Relaxed surfaces of YMoC2 (Pnma)

Miller indices refer to the conventional cell with roughly a = 5.7 Å, b = 3.4 Å, c = 10.7 Å. A slab's termination, or an adsorbate's site, needn't be the most stable one. Unless it was free, the lattice is the bulk crystal's, which may come from another functional.

A (101) slab with Y2 beyond the crystal's formula (C16Mo8Y10), relaxed in PBEsol:
34
Lattice="3.3636 0 0 0 12.0717 0 0 0 25.8028" pbc="T T F"
Y 0.841 5.217 7.733
Y 2.523 1.957 8.27
C 2.523 6.696 8.323
Y 0.841 8.396 9.073
C 2.523 10.517 9.146
C 2.523 4.038 9.288
C 0.841 1.413 9.731
Mo 0.841 11.471 9.689
Mo 2.523 6.01 10.337
Mo 0.841 3.568 10.441
C 2.523 7.98 10.866
C 0.841 5.452 11.459
Mo 2.523 9.918 11.511
C 0.841 11.206 11.66
Y 2.523 1.119 11.765
C 0.841 2.763 12.366
Y 0.841 7.543 12.658
Y 2.523 4.529 13.144
C 2.523 9.309 13.437
Y 0.841 10.953 14.037
C 2.523 0.865 14.143
Mo 0.841 2.154 14.292
C 2.523 6.619 14.344
C 0.841 4.092 14.937
Mo 2.523 8.504 15.362
Mo 0.841 6.061 15.466
Mo 2.523 0.601 16.114
C 2.523 10.659 16.072
C 0.841 8.033 16.515
C 0.841 1.554 16.656
Y 2.523 3.676 16.73
C 0.841 5.376 17.48
Y 0.841 10.114 17.533
Y 2.523 6.855 18.07

A (101) slab with MoY9 beyond the crystal's formula (C30Mo16Y24), relaxed in PBEsol:
70
Lattice="6.7271 0 0 0 12.0717 0 0 0 27.519" pbc="T T F"
Y 2.584 1.357 7.786
Y 5.825 1.358 7.788
C 4.203 2.805 8.25
Y 0.84 7.712 8.678
Y 4.203 7.752 8.693
Y 2.562 4.562 9.098
Y 5.848 4.562 9.101
C 2.517 0.913 10.048
C 5.894 0.918 10.05
Y 0.841 11.062 9.983
Y 4.206 11.067 9.973
C 2.53 6.774 10.072
C 5.879 6.772 10.08
Mo 4.204 2.106 10.367
Mo 0.842 2.084 10.504
C 0.84 4.085 10.679
C 4.205 4.139 10.763
Mo 0.846 6.123 11.313
Mo 4.2 6.125 11.321
Mo 2.524 8.572 11.281
Mo 5.885 8.569 11.282
C 2.53 10.564 11.617
C 5.88 10.57 11.623
Mo 2.56 0.54 12.273
Mo 5.849 0.546 12.272
C 0.84 8.067 12.381
C 4.207 8.063 12.387
C 0.842 1.776 12.485
C 4.204 1.808 12.491
Y 2.533 3.746 12.641
Y 5.877 3.759 12.645
C 0.847 5.413 13.282
C 4.198 5.427 13.316
Y 0.839 10.231 13.482
Y 4.206 10.216 13.489
Y 2.521 7.144 14.03
Y 5.888 7.129 14.037
C 2.529 11.933 14.203
C 5.88 11.947 14.237
Y 0.85 1.53 14.874
Y 4.194 1.542 14.878
C 2.523 3.48 15.028
C 5.885 3.513 15.034
C 2.521 9.297 15.132
C 5.887 9.293 15.138
Mo 0.878 4.743 15.247
Mo 4.167 4.748 15.246
C 0.847 6.79 15.896
C 4.197 6.796 15.902
Mo 0.842 8.792 16.237
Mo 4.203 8.789 16.238
Mo 2.527 11.235 16.198
Mo 5.881 11.237 16.206
C 2.522 1.149 16.756
C 5.887 1.203 16.84
Mo 5.885 3.204 17.015
Mo 2.523 3.183 17.152
C 0.848 10.588 17.439
C 4.197 10.586 17.447
C 0.833 4.37 17.469
C 4.21 4.375 17.471
Y 2.522 6.293 17.546
Y 5.886 6.298 17.536
Y 0.879 0.726 18.418
Y 4.165 0.726 18.421
Y 2.524 9.608 18.826
Y 5.887 9.648 18.842
C 2.524 2.483 19.27
Y 0.902 3.93 19.731
Y 4.143 3.931 19.733

A (101) slab with MoY5 beyond the crystal's formula (C14Mo8Y12), relaxed in PBEsol:
34
Lattice="3.3636 0 0 0 12.0717 0 0 0 27.519" pbc="T T F"
Y 2.523 1.246 7.799
Y 0.841 7.718 8.683
Y 2.523 4.596 9.132
C 2.523 0.928 10.04
Y 0.841 11.074 9.96
C 2.523 6.766 10.087
Mo 0.841 2.082 10.488
C 0.841 4.105 10.687
Mo 0.841 6.142 11.327
Mo 2.523 8.571 11.278
C 2.523 10.572 11.619
Mo 2.523 0.533 12.272
C 0.841 8.069 12.385
C 0.841 1.788 12.489
Y 2.523 3.767 12.644
C 0.841 5.42 13.29
Y 0.841 10.219 13.484
Y 2.523 7.141 14.035
C 2.523 11.94 14.229
Y 0.841 1.521 14.875
C 2.523 3.501 15.03
C 2.523 9.291 15.134
Mo 0.841 4.755 15.247
C 0.841 6.788 15.9
Mo 0.841 8.789 16.241
Mo 2.523 11.218 16.192
C 2.523 1.184 16.832
Mo 2.523 3.206 17.031
C 0.841 10.594 17.432
C 0.841 4.36 17.479
Y 2.523 6.286 17.559
Y 0.841 0.692 18.387
Y 2.523 9.642 18.836
Y 0.841 4.043 19.721

A (101) slab with MoY3 beyond the crystal's formula (C18Mo10Y12), relaxed in PBEsol:
40
Lattice="3.3636 0 0 0 12.0717 0 0 0 28.2263" pbc="T T F"
Mo 2.523 7.568 7.807
C 0.841 8.762 7.765
Y 2.523 10.524 8.066
Y 0.841 5.093 8.928
Y 2.523 1.907 9.496
C 2.523 6.745 9.515
Y 0.841 8.446 10.302
C 2.523 10.443 10.414
C 2.523 4.049 10.461
Mo 0.841 11.508 10.868
C 0.841 1.445 11.025
Mo 2.523 5.981 11.533
Mo 0.841 3.522 11.66
C 2.523 7.965 12.073
C 0.841 5.452 12.672
Mo 2.523 9.942 12.686
C 0.841 11.204 12.861
Y 2.523 1.118 12.986
C 0.841 2.775 13.599
Y 0.841 7.546 13.864
Y 2.523 4.525 14.363
C 2.523 9.297 14.627
Y 0.841 10.954 15.241
C 2.523 0.867 15.365
Mo 0.841 2.13 15.54
C 2.523 6.619 15.554
C 0.841 4.106 16.153
Mo 2.523 8.55 16.566
Mo 0.841 6.09 16.693
C 2.523 10.627 17.201
Mo 2.523 0.564 17.358
C 0.841 1.628 17.812
C 0.841 8.022 17.765
Y 2.523 3.626 17.924
C 0.841 5.327 18.712
Y 0.841 10.165 18.73
Y 2.523 6.978 19.298
Y 0.841 1.548 20.16
Mo 0.841 4.504 20.42
C 2.523 3.31 20.462

A (101) slab with MoY beyond the crystal's formula (C22Mo12Y12), relaxed in PBEsol:
46
Lattice="3.3636 0 0 0 12.0717 0 0 0 29.7612" pbc="T T F"
Y 2.523 2.06 7.842
Y 0.841 8.497 8.65
C 2.523 10.448 8.632
C 2.523 4.072 8.93
C 0.841 1.45 9.212
Mo 0.841 11.493 9.157
Mo 2.523 5.892 9.937
Mo 0.841 3.565 9.995
C 2.523 7.938 10.206
Mo 2.523 9.937 10.937
C 0.841 5.448 11.023
C 0.841 11.255 11.122
Y 2.523 1.115 11.264
C 0.841 2.743 11.883
Y 0.841 7.573 12.129
Y 2.523 4.514 12.679
C 2.523 9.295 12.83
Y 0.841 11.008 13.505
C 2.523 0.898 13.682
Mo 0.841 2.091 13.876
C 2.523 6.63 13.852
C 0.841 4.103 14.421
Mo 2.523 8.636 14.812
Mo 0.841 6.08 14.949
C 2.523 10.613 15.34
Mo 2.523 0.553 15.886
C 0.841 8.086 15.909
C 0.841 1.746 16.079
Y 2.523 3.707 16.256
C 0.841 5.421 16.932
Y 0.841 10.202 17.082
Y 2.523 7.143 17.633
C 2.523 11.973 17.878
Y 0.841 1.529 18.498
C 2.523 3.461 18.639
C 2.523 9.268 18.738
Mo 0.841 4.778 18.824
C 0.841 6.778 19.555
Mo 0.841 8.824 19.824
Mo 2.523 11.151 19.766
C 2.523 1.194 20.549
Mo 2.523 3.223 20.604
C 0.841 10.644 20.831
C 0.841 4.267 21.129
Y 2.523 6.219 21.112
Y 0.841 0.584 21.919
